Relaxed structures from a DFT study of one CH4 molecule in organosilicate glass (SiCOH) with two methyl groups to three Si (modelled as Si27C18O45H54)

They can include metastable forms, forms that only their symmetry keeps from distorting, and reference structures, such as a clean host or a free molecule. Many lattices were held, and may come from another functional. Learned potentials proposed many of the starting structures, and made any amorphous part.

A cell of the film with one added CH4 (19 C, 58 H, 45 O and 27 Si atoms), relaxed in r2SCAN+rVV10:
149
Lattice="12.1381 -0.1756 0.0355 -0.1779 12.2876 0.3125 0.0369 0.3095 12.2571" pbc="T T T"
O 12.072 0.65 0.191
O 1.197 7.189 0.216
H 10.84 5.131 0.361
H 4.003 9.56 0.409
C 4.453 10.561 0.405
Si 0.375 11.632 0.385
H 9.328 3.157 0.622
C 9.863 2.233 0.845
H 5.464 10.486 0.816
O 1.919 11.72 0.771
H 9.124 1.438 1.004
O 4.139 0.95 1.077
O 7.162 4.416 1.105
Si 10.746 9.165 1.192
Si 5.558 1.675 1.277
H 12.054 4.214 1.254
C 11.417 5.101 1.29
O 4.617 6.586 1.317
O 11.706 10.469 1.422
Si 3.403 11.701 1.392
Si 0.281 6.788 1.503
H 8.584 10.266 1.516
O 6.66 0.569 1.737
H 8.454 8.513 1.697
H 10.393 2.382 1.79
O 11.453 7.874 1.863
C 9.083 9.381 1.919
H 10.712 4.98 2.119
O 5.512 2.848 2.402
Si 6.629 4.037 2.619
O 1.247 6.537 2.786
Si 5.026 6.617 2.875
H 9.12 9.487 3.008
O 3.338 11.271 2.953
O 5.929 7.93 3.172
O 6.482 10.491 3.17
H 8.518 2.636 3.349
O 5.883 5.315 3.275
O 2.326 8.879 3.324
H 11.748 0.016 3.36
Si 6.844 12.054 3.407
H 0.058 2.504 3.452
H 1.527 3.484 3.579
C 8.005 3.529 3.713
O 8.432 12.214 3.658
H 8.741 4.337 3.798
O 3.689 6.643 3.781
Si 2.222 7.326 3.793
H 11.189 10.599 3.887
Si 3.07 10.125 4.048
C 0.634 3.153 4.12
Si 5.968 9.257 4.088
H 0.033 4.041 4.341
O 6.174 0.329 4.352
H 10.897 6.194 4.416
C 11.149 11.576 4.373
O 4.487 9.595 4.642
H 7.634 3.31 4.719
H 10.791 7.896 4.88
Si 9.456 11.998 4.918
H 11.807 11.531 5.245
O 1.997 0.973 5.307
C 10.916 6.88 5.269
O 1.653 7.274 5.293
O 2.196 10.694 5.269
O 9.59 1.104 5.449
O 6.953 9.063 5.352
Si 1.101 2.269 5.669
O 8.897 10.776 5.839
Si 5.804 0.177 5.942
H 10.052 6.654 5.904
H 10.087 4.095 6.188
Si 0.346 6.909 6.186
H 5.689 2.582 6.33
Si 2.457 11.933 6.306
O 4.059 12.137 6.433
Si 7.589 10.062 6.489
O 11.928 1.619 6.553
O 2.002 3.211 6.65
O 0.541 5.388 6.726
C 6.188 1.741 6.824
Si 10.322 1.723 6.769
H 7.264 1.929 6.843
H 3.734 5.66 6.778
O 6.497 11.217 6.852
C 9.81 3.469 7.042
H 8.733 3.569 7.205
Si 1.694 4.545 7.522
O 0.338 7.916 7.458
H 8.996 8.507 7.677
C 3.258 5.489 7.751
H 0.567 11.543 7.786
H 5.825 1.695 7.856
H 10.329 3.867 7.922
C 8.081 9.05 7.935
C 1.653 11.581 7.916
O 9.895 0.787 8.02
H 4.39 9.431 7.954
H 3.088 6.464 8.218
H 7.305 8.32 8.18
H 1.97 10.624 8.336
H 3.962 4.931 8.379
H 1.869 12.367 8.648
H 8.297 9.653 8.821
O 0.998 4.125 8.93
H 9.903 6.732 8.918
Si 0.011 7.919 9.043
C 4.517 9.79 8.978
H 4.29 10.857 9.005
H 5.552 9.641 9.29
H 11.103 5.539 9.447
O 11.736 9.274 9.421
H 7.045 11.944 9.42
Si 9.554 0.324 9.528
C 10.791 6.583 9.542
H 7.24 4.135 9.594
H 3.849 9.247 9.649
C 7.744 0.273 9.848
H 7.305 1.275 9.826
O 1.378 7.531 9.841
O 9.979 11.113 10.049
H 2.272 1.642 10.272
H 3.498 2.922 10.381
H 6.539 7.683 10.385
Si 1.243 3.853 10.51
C 7.759 4.324 10.541
H 8.211 5.319 10.477
O 10.277 1.344 10.557
H 8.565 3.59 10.632
H 10.494 6.764 10.582
Si 11.192 10.209 10.601
C 2.534 2.58 10.774
O 0.24 11.346 11.134
O 11.946 3.26 11.19
O 1.687 5.255 11.207
Si 1.958 6.843 11.183
O 3.546 7.136 11.219
H 7.37 12.143 11.155
C 6.329 7.806 11.452
O 5.264 5.177 11.628
H 6.137 8.865 11.64
H 4.555 11.198 11.619
Si 11.074 2.028 11.788
H 2.673 2.364 11.836
O 10.664 9.271 11.825
Si 6.559 4.228 11.928
Si 4.924 6.74 11.976
H 7.232 7.523 12.006
O 6.06 2.679 12.137

A cell of the film with one added CH4 (19 C, 58 H, 45 O and 27 Si atoms), relaxed in r2SCAN+rVV10:
149
Lattice="12.1381 -0.1756 0.0355 -0.1779 12.2876 0.3125 0.0369 0.3095 12.2571" pbc="T T T"
O 12.002 0.625 0.089
O 1.028 7.236 0.247
Si 0.348 11.626 0.312
H 10.756 5.053 0.394
C 4.377 10.528 0.622
H 9.218 3.055 0.726
H 3.92 9.532 0.672
O 1.866 11.755 0.782
C 9.782 2.136 0.903
Si 10.583 9.255 1.03
H 5.385 10.466 1.042
O 4.082 0.976 1.125
H 9.067 1.323 1.068
O 7.082 4.468 1.154
O 4.726 6.842 1.246
Si 5.482 1.734 1.34
O 11.652 10.456 1.323
H 8.547 10.587 1.35
H 11.952 4.249 1.407
C 11.281 5.109 1.351
H 8.197 8.85 1.354
Si 0.061 6.858 1.505
Si 3.31 11.744 1.497
O 11.135 7.897 1.715
C 8.911 9.611 1.687
O 6.607 0.667 1.839
H 10.345 2.269 1.833
H 10.532 5.018 2.146
O 5.395 2.926 2.444
Si 6.496 4.131 2.658
O 0.99 6.742 2.83
Si 4.943 6.774 2.837
H 8.897 9.615 2.78
O 3.135 11.417 3.08
O 5.715 5.422 3.249
O 5.845 8.042 3.292
O 6.378 10.62 3.322
H 8.435 2.821 3.421
O 2.113 9.04 3.45
H 11.462 11.913 3.549
Si 6.833 12.167 3.504
O 3.523 6.798 3.599
O 8.438 12.246 3.679
C 7.842 3.657 3.804
Si 2.06 7.454 3.794
H 0.89 1.197 4.024
H 8.514 4.506 3.977
H 10.943 10.307 4.034
Si 5.842 9.37 4.204
Si 2.909 10.254 4.169
H 2.395 2.064 4.341
H 0.865 2.95 4.311
H 10.864 5.937 4.423
C 11.052 11.338 4.383
O 6.287 0.523 4.488
C 1.333 2.004 4.609
O 4.337 9.689 4.701
H 7.433 3.354 4.773
H 10.786 7.665 4.795
Si 9.438 11.986 4.952
C 10.892 6.668 5.237
H 11.785 11.325 5.196
O 1.606 7.261 5.325
O 9.721 1.117 5.427
O 6.784 9.176 5.498
O 2.111 10.803 5.455
H 6.136 5.459 5.878
H 10.026 6.493 5.884
O 8.76 10.87 5.924
Si 5.795 0.343 6.038
H 10.161 4.1 6.058
Si 0.318 6.726 6.167
O 4.03 12.347 6.334
Si 1.17 1.77 6.429
H 7.625 6.257 6.431
H 5.632 2.729 6.561
O 0.63 5.181 6.582
Si 7.465 10.175 6.607
C 6.611 5.971 6.716
Si 10.177 1.789 6.841
Si 2.693 11.545 6.8
O 1.772 0.352 6.947
C 9.719 3.567 6.903
H 8.639 3.735 6.888
H 3.739 5.479 6.886
O 11.778 1.633 7.001
C 6.117 1.861 7.021
H 6.041 6.868 6.959
O 6.385 11.337 6.993
H 7.185 2.06 7.132
O 1.997 2.973 7.155
O 0.212 7.652 7.492
H 6.643 5.308 7.583
Si 1.646 4.477 7.652
H 8.57 8.338 7.712
H 10.126 4.008 7.821
C 3.205 5.438 7.841
H 3.748 9.585 7.803
O 9.427 0.975 8.033
H 5.692 1.738 8.024
C 7.956 9.177 8.056
C 3.039 10.347 8.144
H 3.003 6.466 8.16
H 2.122 9.845 8.466
H 3.872 4.98 8.581
H 7.079 8.768 8.564
H 8.542 9.753 8.775
O 0.802 4.378 9.042
H 9.702 6.851 9.021
H 3.468 10.852 9.017
Si 12.028 7.665 9.098
O 11.769 9.26 9.319
Si 9.435 0.334 9.518
H 10.808 5.598 9.615
H 6.983 11.703 9.614
H 7.161 4.021 9.665
C 10.579 6.667 9.65
O 10.132 11.247 9.782
O 1.23 7.423 9.884
H 6.2 7.543 10.039
H 2.048 1.705 10.109
H 7.17 0.908 10.26
H 3.301 2.951 10.253
H 8.027 5.372 10.411
Si 11.226 10.27 10.444
C 7.535 12.265 10.374
O 10.139 1.372 10.544
Si 1.079 3.914 10.576
C 7.662 4.355 10.582
C 2.353 2.595 10.673
H 8.527 3.703 10.737
H 10.305 6.933 10.678
C 6.123 7.842 11.09
H 5.881 8.909 11.126
O 0.298 11.327 11.057
O 11.784 3.292 11.236
Si 1.812 6.827 11.262
O 3.392 7.142 11.28
H 7.534 11.68 11.302
O 1.57 5.236 11.392
H 7.109 7.704 11.548
H 2.544 2.3 11.708
O 5.176 5.231 11.693
O 10.546 9.407 11.653
Si 10.957 2.01 11.788
H 4.493 11.11 11.82
Si 4.841 6.817 11.917
Si 6.474 4.28 11.979
O 5.982 2.729 12.194

A cell of the film with one added CH4 (19 C, 58 H, 45 O and 27 Si atoms), relaxed in r2SCAN+rVV10:
149
Lattice="12.1381 -0.1756 0.0355 -0.1779 12.2876 0.3125 0.0369 0.3095 12.2571" pbc="T T T"
O 12.012 0.644 0.068
O 1.077 7.236 0.259
H 10.778 5.084 0.373
H 3.924 9.548 0.616
C 4.387 10.542 0.585
H 9.226 3.074 0.688
O 1.874 11.765 0.737
C 9.787 2.155 0.868
H 9.071 1.341 1.027
H 5.387 10.471 1.02
O 4.081 0.981 1.115
Si 10.616 9.252 1.056
O 7.072 4.478 1.157
Si 5.486 1.731 1.33
C 11.3 5.124 1.333
O 4.602 6.766 1.298
O 11.659 10.484 1.322
H 11.961 4.255 1.382
H 8.243 8.8 1.403
H 8.559 10.543 1.385
Si 0.105 6.855 1.512
Si 3.311 11.747 1.464
O 11.208 7.914 1.748
C 8.944 9.577 1.727
O 6.605 0.652 1.815
H 10.345 2.287 1.801
H 10.548 5.032 2.125
O 5.406 2.913 2.446
Si 6.501 4.122 2.663
O 1.028 6.695 2.838
H 8.937 9.589 2.82
Si 4.912 6.739 2.876
O 3.126 11.398 3.039
O 5.721 5.405 3.275
O 5.821 8.026 3.267
O 6.389 10.595 3.288
H 8.446 2.808 3.404
O 2.134 9.008 3.429
Si 6.833 12.145 3.477
H 11.459 11.915 3.555
O 3.53 6.766 3.707
O 8.436 12.233 3.657
C 7.859 3.645 3.794
Si 2.061 7.434 3.823
H 0.897 1.22 3.979
H 8.534 4.492 3.961
Si 2.909 10.242 4.137
H 10.957 10.307 4.051
Si 5.839 9.355 4.179
H 2.392 2.099 4.314
H 0.855 2.971 4.281
H 10.834 5.926 4.421
C 11.05 11.343 4.391
O 6.276 0.49 4.458
C 1.329 2.026 4.574
O 4.341 9.698 4.68
H 7.459 3.343 4.767
H 10.753 7.656 4.775
Si 9.425 11.978 4.941
C 10.852 6.664 5.229
H 11.776 11.346 5.21
O 1.554 7.297 5.342
O 9.689 1.113 5.414
O 2.1 10.797 5.412
O 6.78 9.156 5.475
H 6.497 5.711 5.781
H 9.976 6.495 5.864
O 8.743 10.86 5.908
Si 5.781 0.323 6.009
H 10.119 4.095 6.073
Si 0.272 6.726 6.169
O 4.014 12.339 6.308
Si 1.157 1.776 6.392
H 5.641 2.714 6.501
O 0.604 5.178 6.555
Si 7.449 10.16 6.588
Si 10.16 1.775 6.826
H 3.726 5.465 6.813
C 6.668 5.938 6.835
Si 2.672 11.539 6.762
O 1.755 0.352 6.9
C 9.695 3.549 6.92
H 8.615 3.716 6.931
O 11.764 1.632 6.959
C 6.114 1.847 6.977
H 7.717 6.196 6.985
O 6.362 11.316 6.971
H 7.185 2.036 7.085
O 1.977 2.975 7.132
H 6.04 6.782 7.125
H 6.414 5.068 7.443
O 0.157 7.628 7.509
Si 1.635 4.484 7.618
H 8.636 8.397 7.739
H 10.12 3.98 7.835
C 3.196 5.448 7.772
H 3.697 9.561 7.758
O 9.434 0.937 8.015
H 5.687 1.746 7.981
H 2.998 6.484 8.067
C 7.934 9.177 8.051
C 2.995 10.329 8.1
H 2.069 9.835 8.407
H 3.866 5.007 8.52
H 7.062 8.694 8.497
H 8.428 9.789 8.809
O 0.816 4.404 9.023
H 3.422 10.816 8.983
H 9.685 6.842 9.075
Si 12.004 7.66 9.119
O 11.729 9.256 9.321
Si 9.429 0.344 9.52
H 7.151 4.093 9.657
H 10.793 5.591 9.67
C 10.567 6.662 9.7
H 6.963 11.745 9.655
O 10.08 11.228 9.829
O 1.225 7.447 9.889
H 2.048 1.719 10.08
H 7.17 0.996 10.226
H 3.311 2.956 10.193
H 6.333 7.617 10.22
C 7.522 12.337 10.389
O 10.169 1.399 10.504
H 8.049 5.392 10.452
Si 11.202 10.26 10.458
C 2.37 2.608 10.634
Si 1.103 3.934 10.554
C 7.659 4.378 10.586
H 8.508 3.7 10.718
H 10.301 6.938 10.726
O 0.277 11.331 11.043
O 11.809 3.314 11.221
O 3.421 7.169 11.245
Si 1.84 6.844 11.251
C 6.183 7.853 11.278
H 7.507 11.799 11.345
O 1.608 5.25 11.371
H 5.972 8.923 11.364
H 2.58 2.315 11.667
O 5.167 5.235 11.694
O 10.564 9.386 11.682
Si 10.974 2.031 11.76
H 7.128 7.653 11.799
H 4.52 11.137 11.788
Si 6.468 4.289 11.98
Si 4.829 6.814 11.961
O 5.985 2.735 12.19
Si 0.385 11.95 12.55

A cell of the film (18 C, 54 H, 45 O and 27 Si atoms), relaxed in r2SCAN+rVV10:
144
Lattice="12.1381 -0.1756 0.0355 -0.1779 12.2876 0.3125 0.0369 0.3095 12.2571" pbc="T T T"
O 12.054 0.658 0.178
O 1.19 7.208 0.205
H 10.846 5.136 0.359
C 4.422 10.546 0.446
Si 0.37 11.645 0.389
H 3.969 9.547 0.486
H 9.319 3.173 0.61
C 9.845 2.242 0.829
H 5.441 10.477 0.837
O 1.908 11.751 0.792
H 9.101 1.452 0.98
O 4.157 0.953 1.089
O 7.17 4.431 1.091
Si 10.743 9.175 1.19
Si 5.571 1.691 1.28
H 12.048 4.226 1.273
C 11.415 5.116 1.293
O 4.638 6.624 1.289
O 11.693 10.486 1.424
Si 3.391 11.716 1.419
Si 0.282 6.802 1.497
H 8.577 10.265 1.511
O 6.688 0.601 1.743
H 8.45 8.51 1.678
H 10.374 2.38 1.777
O 11.456 7.889 1.863
C 9.076 9.378 1.91
H 10.703 5.009 2.119
O 5.521 2.87 2.4
Si 6.638 4.059 2.607
O 1.255 6.552 2.775
Si 5.039 6.647 2.849
H 9.107 9.477 2.999
O 3.309 11.305 2.985
O 5.943 7.959 3.148
O 6.491 10.522 3.166
H 8.537 2.67 3.336
O 5.893 5.344 3.251
O 2.32 8.898 3.333
H 11.808 -0.065 3.383
Si 6.888 12.077 3.403
H 12.11 2.243 3.572
H 1.444 3.399 3.615
O 8.484 12.207 3.631
C 8.014 3.556 3.705
H 8.741 4.369 3.803
O 3.701 6.67 3.754
Si 2.229 7.339 3.785
H 11.194 10.536 3.938
Si 5.979 9.279 4.073
Si 3.069 10.137 4.064
C 0.56 3.08 4.179
O 6.26 0.363 4.37
H -0.037 3.973 4.392
H 10.917 6.188 4.396
C 11.175 11.524 4.403
O 4.497 9.608 4.625
H 7.638 3.322 4.706
H 10.799 7.888 4.861
Si 9.482 11.991 4.912
C 10.928 6.873 5.25
O 1.666 7.267 5.287
O 6.962 9.076 5.336
O 2.215 10.676 5.312
H 11.816 11.476 5.288
O 1.951 0.929 5.384
O 9.624 1.106 5.431
Si 1.062 2.23 5.736
O 8.89 10.792 5.841
Si 5.843 0.195 5.947
H 10.062 6.641 5.88
H 10.135 4.091 6.201
Si 0.353 6.91 6.176
Si 2.496 11.915 6.343
H 5.76 2.597 6.378
O 4.091 12.181 6.377
Si 7.588 10.066 6.486
O 11.91 1.586 6.657
O 1.98 3.196 6.674
O 0.545 5.392 6.725
Si 10.295 1.713 6.788
H 3.746 5.629 6.774
C 6.226 1.736 6.87
H 7.304 1.903 6.933
O 6.484 11.206 6.868
C 9.803 3.468 7.038
H 8.721 3.592 7.146
O 0.33 7.924 7.444
Si 1.689 4.545 7.528
H 8.878 8.381 7.638
C 3.263 5.475 7.745
H 5.827 1.675 7.888
H 10.285 3.852 7.944
C 8.06 9.048 7.931
H 0.765 11.303 7.948
O 9.783 0.788 8.016
C 1.836 11.52 8.004
H 3.098 6.457 8.201
H 7.216 8.432 8.255
H 3.957 4.918 8.385
H 2.328 10.642 8.435
H 1.97 12.361 8.693
H 8.406 9.65 8.774
O 0.994 4.149 8.942
H 9.885 6.753 8.904
Si 0.002 7.925 9.029
H 11.082 5.552 9.422
O 11.74 9.283 9.416
Si 9.529 0.325 9.543
C 10.774 6.597 9.524
H 7.023 11.894 9.532
H 7.23 4.13 9.582
O 1.363 7.52 9.828
C 7.735 0.24 9.935
H 7.275 1.233 9.922
O 9.996 11.129 10.045
H 2.256 1.647 10.301
H 6.465 7.701 10.295
H 3.487 2.924 10.375
O 10.277 1.367 10.532
Si 1.238 3.868 10.52
C 7.753 4.327 10.525
H 8.205 5.321 10.45
H 8.559 3.592 10.618
H 10.481 6.772 10.566
Si 11.201 10.217 10.6
C 2.527 2.592 10.785
O 0.254 11.345 11.14
O 11.939 3.276 11.195
O 1.685 5.265 11.224
Si 1.949 6.854 11.175
O 3.536 7.148 11.2
H 7.407 12.115 11.252
C 6.293 7.844 11.366
H 6.078 8.902 11.536
O 5.269 5.198 11.617
H 4.503 11.158 11.651
Si 11.063 2.041 11.777
H 2.678 2.393 11.848
O 10.665 9.281 11.822
Si 6.559 4.242 11.918
Si 4.922 6.763 11.947
H 7.225 7.601 11.89
O 6.056 2.695 12.134

A cell of the film (18 C, 54 H, 45 O and 27 Si atoms), relaxed in r2SCAN+rVV10:
144
Lattice="12.1381 -0.1756 0.0355 -0.1779 12.2876 0.3125 0.0369 0.3095 12.2571" pbc="T T T"
H 10.822 5.115 0.318
C 4.41 10.622 0.538
H 9.259 3.152 0.606
H 3.96 9.623 0.585
O 1.894 11.827 0.689
C 9.809 2.227 0.789
H 9.082 1.421 0.941
Si 10.633 9.308 0.987
H 5.418 10.567 0.958
O 4.095 1.059 1.07
O 7.093 4.552 1.086
O 4.641 6.824 1.218
Si 5.496 1.818 1.279
H 12.011 4.308 1.338
C 11.343 5.17 1.278
H 8.261 8.865 1.347
O 11.686 10.529 1.262
H 8.581 10.606 1.329
Si 0.131 6.913 1.44
Si 3.33 11.823 1.419
H 10.359 2.351 1.728
O 11.216 7.96 1.666
C 8.966 9.639 1.667
O 6.625 0.754 1.775
H 10.591 5.082 2.07
O 5.412 3.011 2.384
Si 6.526 4.205 2.595
O 1.058 6.778 2.765
Si 4.948 6.818 2.795
H 8.965 9.649 2.76
O 3.145 11.479 2.996
O 5.771 5.498 3.214
O 5.842 8.12 3.164
O 6.409 10.686 3.212
O 8.642 0.021 3.285
H 8.461 2.863 3.31
O 2.166 9.086 3.372
Si 6.859 12.23 3.424
H 11.485 11.955 3.481
O 3.564 6.843 3.623
C 7.887 3.703 3.713
Si 2.096 7.508 3.752
H 0.872 1.311 3.919
H 8.574 4.54 3.878
H 10.973 10.356 3.998
Si 5.871 9.436 4.093
Si 2.941 10.315 4.088
H 2.439 2.062 4.233
H 0.979 3.059 4.218
C 11.075 11.396 4.325
O 6.314 0.554 4.424
H 10.888 5.973 4.351
C 1.377 2.079 4.506
O 4.38 9.774 4.619
H 7.492 3.396 4.686
H 10.791 7.701 4.709
Si 9.457 12.05 4.877
H 11.805 11.403 5.141
C 10.897 6.709 5.16
O 9.744 1.188 5.341
O 1.595 7.357 5.272
O 6.832 9.219 5.371
O 2.135 10.854 5.373
H 10.022 6.532 5.794
O 8.769 10.946 5.856
O 4.225 0.112 5.953
Si 5.817 0.365 5.972
H 10.144 4.169 5.997
Si 0.317 6.786 6.103
Si 1.203 1.846 6.326
H 5.724 2.752 6.494
O 0.66 5.244 6.501
Si 7.486 10.204 6.51
Si 2.703 11.604 6.72
O 1.782 0.419 6.846
Si 10.206 1.854 6.755
C 9.723 3.625 6.846
H 3.784 5.549 6.771
O 11.81 1.731 6.891
H 8.641 3.781 6.855
O 6.381 11.337 6.916
C 6.167 1.868 6.966
H 7.239 2.029 7.101
O 2.04 3.04 7.058
O 0.188 7.697 7.436
Si 1.694 4.544 7.558
H 8.81 8.515 7.604
C 3.256 5.507 7.73
H 3.735 9.641 7.742
H 10.146 4.06 7.759
O 9.484 1.01 7.942
C 7.988 9.163 7.929
H 5.716 1.761 7.959
H 3.054 6.535 8.051
C 3.025 10.409 8.071
H 7.158 8.526 8.247
H 2.102 9.912 8.38
H 3.923 5.048 8.468
H 8.34 9.745 8.783
H 3.445 10.911 8.95
O 0.869 4.45 8.96
H 9.718 6.899 9.017
Si 12.039 7.718 9.048
O 11.768 9.312 9.263
Si 9.469 0.404 9.441
H 7.176 4.204 9.581
H 10.835 5.646 9.591
C 10.606 6.716 9.631
H 6.993 11.833 9.551
O 10.114 11.284 9.742
O 1.26 7.494 9.812
H 2.1 1.773 10.025
H 6.323 7.766 10.13
H 7.215 1.059 10.161
H 3.363 3.009 10.165
C 7.557 12.398 10.3
O 10.205 1.449 10.437
H 8.139 5.422 10.427
Si 11.229 10.321 10.392
Si 1.146 3.985 10.493
C 7.694 4.426 10.521
C 2.413 2.66 10.587
H 8.504 3.7 10.633
H 10.351 6.982 10.663
O 0.299 11.393 10.986
O 11.85 3.363 11.153
Si 1.867 6.901 11.18
O 3.445 7.237 11.176
C 6.194 7.958 11.199
H 7.537 11.836 11.241
O 1.642 5.306 11.308
H 5.971 9.021 11.328
H 2.604 2.364 11.622
O 5.209 5.315 11.598
O 10.575 9.454 11.613
Si 11.004 2.088 11.693
H 7.151 7.75 11.692
H 4.521 11.209 11.738
Si 6.495 4.358 11.909
Si 4.861 6.889 11.879
O 5.991 2.811 12.131
O 12.065 1.006 12.276
O 1.132 7.605 12.438
Si 0.407 12.005 12.495

A cell of the film with one added CH4 (19 C, 58 H, 45 O and 27 Si atoms), relaxed in r2SCAN+rVV10:
149
Lattice="12.2926 -0.1886 -0.4651 -0.1906 12.2777 -0.1508 -0.4662 -0.141 12.1896" pbc="T T T"
O 11.077 10.478 -0.259
C 3.083 7.043 -0.197
O 5.15 8.954 -0.149
O 10.492 2.575 -0.038
H 8.997 5.232 0.037
Si 2.168 11.355 -0.014
Si 5.026 0.532 0.066
H 3.766 6.301 0.231
H 2.076 6.812 0.161
O 0.819 2.422 0.322
H 10.736 5.289 0.32
Si 3.611 8.725 0.306
H 8.751 12.087 0.314
O 3.569 0.059 0.59
O 5.5 3.664 0.619
C 9.767 5.582 0.733
Si 11.798 2.072 0.798
O 7.993 2.708 0.799
Si 9.631 7.39 0.923
O 7.137 10.238 0.99
Si 11.841 11.217 0.953
O 11.615 0.493 1.151
O 1.145 11.239 1.227
O 5.877 1.163 1.3
Si 6.509 2.672 1.429
O 8.121 7.812 1.388
H 9.623 5.049 1.676
O 3.463 8.96 1.896
O 10.664 8 2.051
Si 7.651 9.191 2.114
C 12.003 3.051 2.341
O 11.451 10.531 2.361
H -0.055 4.285 2.58
H 7.337 0.067 2.907
H 11.09 3.036 2.945
H 1.905 6.412 2.854
H 0.751 7.758 2.893
O 8.955 9.809 2.867
H 2.66 0.508 3.01
O 6.59 3.113 2.969
Si 10.521 9.35 2.975
H 3.545 3.416 3.063
O 6.477 8.931 3.168
H 0.526 2.832 3.414
C 1.631 7.332 3.384
Si 3.066 8.481 3.396
H 4.158 5.02 3.516
H 10.747 0.528 3.837
H 8.993 4.486 3.791
C 4.024 3.99 3.865
H 1.282 0.106 4.047
C 7.596 0.158 3.965
C 2.347 0.355 4.045
O 4.335 7.668 4.016
H 8.235 1.039 4.088
H 7.991 11.559 4.096
Si 5.653 3.26 4.31
O 2.752 9.814 4.269
O 6.738 6.612 4.371
H 1.346 7.045 4.402
Si 5.89 7.999 4.365
O 4.745 11.538 4.403
H 9.719 5.945 4.488
H 2.487 1.293 4.594
H 3.343 4.011 4.722
C 9.105 5.067 4.713
C 11.023 9.061 4.716
Si 3.156 11.327 4.714
C 10.947 0.717 4.893
Si 6.105 0.296 5.017
O 5.466 1.799 4.986
H 11.988 0.472 5.114
H 10.766 1.769 5.123
H 10.435 8.265 5.184
H -0.209 8.982 5.237
Si 7.431 5.508 5.344
H 10.877 9.976 5.299
O 6.483 4.186 5.354
H 9.646 4.446 5.434
H 10.286 0.102 5.506
H 5.362 9.757 5.943
C 5.979 8.857 5.976
H 6.998 9.157 6.229
O 2.929 11.444 6.318
O 6.531 -0.036 6.551
H 8.407 2.158 6.659
H 4.486 5.266 6.709
O 7.494 6.108 6.845
H 5.614 8.219 6.785
H 3.54 3.93 7.392
H 11.784 0.584 7.465
C 4.064 4.862 7.633
H 11.776 11.131 7.629
C 8.834 2.23 7.665
H 9.454 3.131 7.706
H 3.222 8.683 7.724
H 9.485 1.364 7.817
Si 3.156 11.121 7.887
Si 6.202 11.831 7.949
H 3.327 5.576 8.015
H 1.564 9.252 7.965
C 11.933 -0.159 8.253
C 2.606 9.406 8.27
O 7.289 10.678 8.285
O 4.724 11.285 8.275
H 9.963 5.871 8.421
Si 7.589 6.467 8.426
O 6.389 3.387 8.465
O 7.604 8.081 8.568
H 11.058 -0.143 8.912
O 2.513 -0.043 8.876
Si 7.478 2.278 8.912
Si 5.36 4.561 8.902
O 6.731 0.837 9.02
C 9.134 5.753 9.129
O 6.243 5.91 9.166
H 11.427 7.737 9.285
H 2.682 9.19 9.34
Si 7.696 9.503 9.31
H 9.026 4.69 9.354
Si 1.172 0.378 9.674
O 9.223 9.762 9.783
H 11.448 3.966 9.889
H 0.651 4.968 9.851
O 1.274 1.957 10.044
C 11.734 8.489 10.019
H -0.015 9.469 9.963
H 9.409 6.254 10.06
O 4.623 4.124 10.282
O 8.052 2.662 10.395
O 6.716 9.509 10.587
C 0.149 4.471 10.688
H 2.632 6.775 10.905
Si 10.255 9.152 10.881
O 0.907 11.802 10.908
H 9.201 -0.215 11.046
H 7.451 -0.114 11.22
O 4.393 1.589 11.161
H 0.141 8.206 11.18
Si 1.105 3.011 11.272
Si 4.152 3.182 11.482
H 0.009 5.211 11.481
O 5.119 11.387 11.48
C 8.397 0.163 11.684
O 9.492 7.962 11.686
Si 8.499 1.98 11.81
O 2.589 3.443 11.792
O 2.26 9.752 11.773
Si 5.798 9.952 11.819
